Relaxed structures: Fr2Se3

One point defect at a time was put into Fr2Se3: Fr vacancy (7-fold site); O interstitial; He interstitial. The perfect cell has 30 atoms. Its lattice was held, and the atoms relaxed.

Fr2Se3 (Cc), relaxed in r2SCAN:
{"group": "Cc", "cell": {"a": 8.134, "b": 11.912, "c": 8.5, "beta": 90.0}, "sites": [["Fr", "4a", 0, 0.4036, 0.2784], ["Fr", "4a", 0.5, 0.4229, 0.9981], ["Se", "4a", 0, 0.29, 0.814], ["Se", "4a", 0.2324, 0.3328, 0.6549], ["Se", "4a", 0.2676, 0.1671, 0.155]]}

Fr2Se3 (Cc), relaxed in PBEsol:
{"group": "Cc", "cell": {"a": 7.81, "b": 11.818, "c": 8.144, "beta": 90.0}, "sites": [["Fr", "4a", 0.5, 0.4213, 0], ["Fr", "4a", 0.5, 0.0922, 0.7793], ["Se", "4a", 0.2422, 0.3301, 0.6506], ["Se", "4a", 0.2579, 0.1698, 0.1508], ["Se", "4a", 0.5, 0.2122, 0.3197]]}

A neutral Fr vacancy (7-fold site) in Fr2Se3 (Cc), 30-atom cell, spin-polarized, relaxed in r2SCAN:
29
Lattice="-4.0668 -5.9561 -8.5003 -4.0668 5.9561 -8.5003 8.1337 0 -8.5003" pbc="T T T"
Fr -0.043 0.898 -21.237
Se 2.208 1.882 -18.328
Se -2.082 2.009 -18.289
Se 1.743 -3.967 -18.176
Fr 0.023 -0.861 -16.954
Se 0.087 3.422 -15.455
Se 3.984 -2.524 -15.417
Se -4.054 -2.527 -15.332
Fr -4.04 1.23 -15.172
Fr 4.192 1.156 -15.076
Fr -0.15 -4.803 -14.997
Se -5.994 -1.799 -14.253
Se -2.189 -1.835 -14.107
Se -1.789 3.885 -14.088
Se 1.974 4 -14.13
Se 2.129 -1.987 -14.033
Fr 0.079 0.914 -12.718
Se -4.046 2.336 -11.189
Se 0.092 -3.391 -11.107
Fr -4.128 -1.385 -10.966
Se 3.964 2.516 -11.048
Fr 4.139 -1.146 -10.882
Fr -0.062 4.844 -10.933
Se -2.144 1.883 -9.859
Se -1.795 -3.932 -9.795
Se 2.048 2.033 -9.741
Fr -4.103 5.101 -8.74
Fr 0.01 -0.876 -8.333
Se -2.254 -2.057 -5.584

A neutral Fr vacancy (7-fold site) in Fr2Se3 (Cc), 30-atom cell, spin-polarized, relaxed in PBEsol:
29
Lattice="-3.905 -5.9089 -8.1437 -3.905 5.9089 -8.1437 7.81 0 -8.1437" pbc="T T T"
Fr -0.043 0.907 -20.356
Se 2.039 1.943 -17.508
Se -1.917 2.064 -17.468
Se 1.759 -3.911 -17.406
Fr 0.025 -0.875 -16.259
Se 0.05 3.364 -14.86
Se 3.837 -2.541 -14.812
Se -3.875 -2.532 -14.734
Fr -3.89 1.125 -14.553
Fr 4.046 1.086 -14.441
Se -5.827 -1.852 -13.602
Se -2.003 -1.883 -13.467
Se -1.815 3.809 -13.458
Se 1.947 3.911 -13.51
Se 1.975 -2.038 -13.402
Fr 0.075 0.918 -12.207
Se -3.897 2.373 -10.762
Se 0.105 -3.337 -10.694
Se 3.807 2.524 -10.635
Fr -3.963 -1.275 -10.503
Fr -0.062 4.867 -10.485
Fr 3.977 -1.075 -10.449
Se -1.804 -3.878 -9.395
Se -1.988 1.948 -9.416
Se 1.895 2.087 -9.293
Fr -3.932 5.049 -8.368
Fr 0.005 -0.893 -8.012
Fr 3.743 1.081 -6.237
Se -2.078 -2.079 -5.311

A neutral O interstitial in Fr2Se3 (Cc), 30-atom cell, relaxed in r2SCAN:
31
Lattice="-4.0668 -5.9561 -8.5003 -4.0668 5.9561 -8.5003 8.1337 0 -8.5003" pbc="T T T"
Fr -0.003 0.893 -21.216
Se 1.867 -4.035 -18.305
Se -2.236 2.02 -18.349
Se 2.144 2.013 -18.316
Fr -0.051 -0.886 -16.943
O -0.052 1.728 -15.456
Se 4.063 -2.55 -15.437
Se -4.142 -2.541 -15.405
Se -0.043 3.406 -15.412
Fr -0.037 -4.718 -15.136
Fr -3.987 1.122 -15.131
Fr 3.936 1.124 -15.125
Se -6.032 -2.016 -14.058
Se 2.181 -2.048 -14.071
Se -1.908 4 -14.061
Se 1.829 3.989 -14.064
Se -2.264 -2.051 -14.029
Fr -0.033 0.704 -12.634
Se -0.063 -3.475 -11.209
Se -4.105 2.491 -11.175
Se 4.04 2.469 -11.133
Fr 4.048 -1.174 -10.944
Fr -4.152 -1.178 -10.847
Fr -0.02 4.769 -10.836
Se -1.935 -3.996 -9.828
Se 2.149 1.936 -9.793
Se -2.233 1.966 -9.8
Fr -0.103 -0.937 -8.499
Fr -4.044 5.032 -8.488
Se -2.179 -2.033 -5.588
Fr -0.066 0.883 -4.224

A neutral O interstitial in Fr2Se3 (Cc), 30-atom cell, relaxed in PBEsol:
31
Lattice="-3.905 -5.9089 -8.1437 -3.905 5.9089 -8.1437 7.81 0 -8.1437" pbc="T T T"
Fr -0.008 0.911 -20.335
Se -2.103 2.058 -17.554
Se 1.873 -3.952 -17.509
Se 2.002 2.05 -17.516
Fr -0.046 -0.919 -16.258
O -0.032 1.674 -14.884
Se -3.988 -2.557 -14.816
Se 3.916 -2.564 -14.845
Se -0.028 3.361 -14.788
Fr -0.035 -4.76 -14.514
Fr -3.837 1.049 -14.502
Fr 3.779 1.051 -14.495
Se 2.023 -2.079 -13.462
Se -5.866 -2.062 -13.423
Se -2.102 -2.078 -13.424
Se -1.907 3.903 -13.415
Se 1.848 3.901 -13.411
Fr -0.037 0.707 -12.101
Se -0.09 -3.399 -10.789
Se -3.936 2.516 -10.761
Se 3.886 2.484 -10.719
Fr 3.882 -1.101 -10.488
Fr -3.985 -1.099 -10.407
Fr -0.027 4.807 -10.386
Se -1.949 -3.901 -9.362
Se -2.07 2.007 -9.346
Se 1.99 1.984 -9.348
Fr -0.097 -0.942 -8.143
Fr -3.886 4.97 -8.135
Se -2.016 -2.067 -5.306
Fr -0.05 0.894 -4.059

A neutral He interstitial in Fr2Se3 (Cc), 30-atom cell, relaxed in r2SCAN:
31
Lattice="-4.0668 -5.9561 -8.5003 -4.0668 5.9561 -8.5003 8.1337 0 -8.5003" pbc="T T T"
Fr 0 0.96 -21.213
Se 1.912 -4.05 -18.359
Se -2.222 1.95 -18.313
Se 2.184 1.977 -18.307
Fr 0.095 -1.023 -17.067
Fr 4.066 5.03 -16.982
Se -4.092 -2.479 -15.413
Se 4.082 -2.471 -15.406
He -1.361 0.972 -15.441
Se 0.137 3.542 -15.385
Fr 0.001 -4.769 -15.094
Fr -4.253 1.176 -15.078
Fr 4.036 1.184 -15.109
Se -2.193 -1.965 -14.075
Se 2.177 -1.971 -14.07
Se -1.825 3.953 -14.103
Se -5.983 -1.998 -14.048
Se 1.974 4.069 -13.978
Fr 0.056 0.936 -12.722
Se -0.029 -3.473 -11.175
Se 4.083 2.438 -11.198
Se -4.058 2.484 -11.159
Fr -4.068 -1.175 -10.88
Fr 4.043 -1.191 -10.834
Fr -0.019 4.785 -10.836
Se -1.925 -3.98 -9.828
Se -2.173 1.945 -9.814
Se 2.198 1.967 -9.82
Fr 0.013 -0.931 -8.49
Se -2.186 -1.893 -5.549
Fr 0.033 0.904 -4.266

A neutral He interstitial in Fr2Se3 (Cc), 30-atom cell, relaxed in PBEsol:
31
Lattice="-3.905 -5.9089 -8.1437 -3.905 5.9089 -8.1437 7.81 0 -8.1437" pbc="T T T"
Fr 0 0.971 -20.33
Se 1.911 -3.957 -17.565
Se -2.078 1.994 -17.533
Se 2.021 2.025 -17.488
Fr 0.084 -1.03 -16.371
Fr 3.904 4.979 -16.277
Se -3.929 -2.497 -14.809
Se 3.913 -2.497 -14.815
He -1.29 0.93 -14.766
Se 0.145 3.459 -14.775
Fr 0.016 -4.803 -14.479
Fr -4.116 1.101 -14.469
Fr 3.889 1.097 -14.49
Se -2.026 -2.002 -13.453
Se -1.822 3.862 -13.475
Se -5.821 -2.035 -13.418
Se 2.013 -2.006 -13.448
Se 1.99 3.959 -13.345
Fr 0.07 0.945 -12.165
Se -0.042 -3.396 -10.776
Se 3.917 2.462 -10.788
Se -3.905 2.511 -10.732
Fr -3.904 -1.09 -10.436
Fr 3.888 -1.111 -10.396
Fr -0.013 4.822 -10.399
Se -1.934 -3.886 -9.393
Se -2.016 1.999 -9.362
Se 2.044 2.013 -9.362
Fr 0.01 -0.941 -8.144
Se -2.032 -1.94 -5.284
Fr 0.027 0.912 -4.101
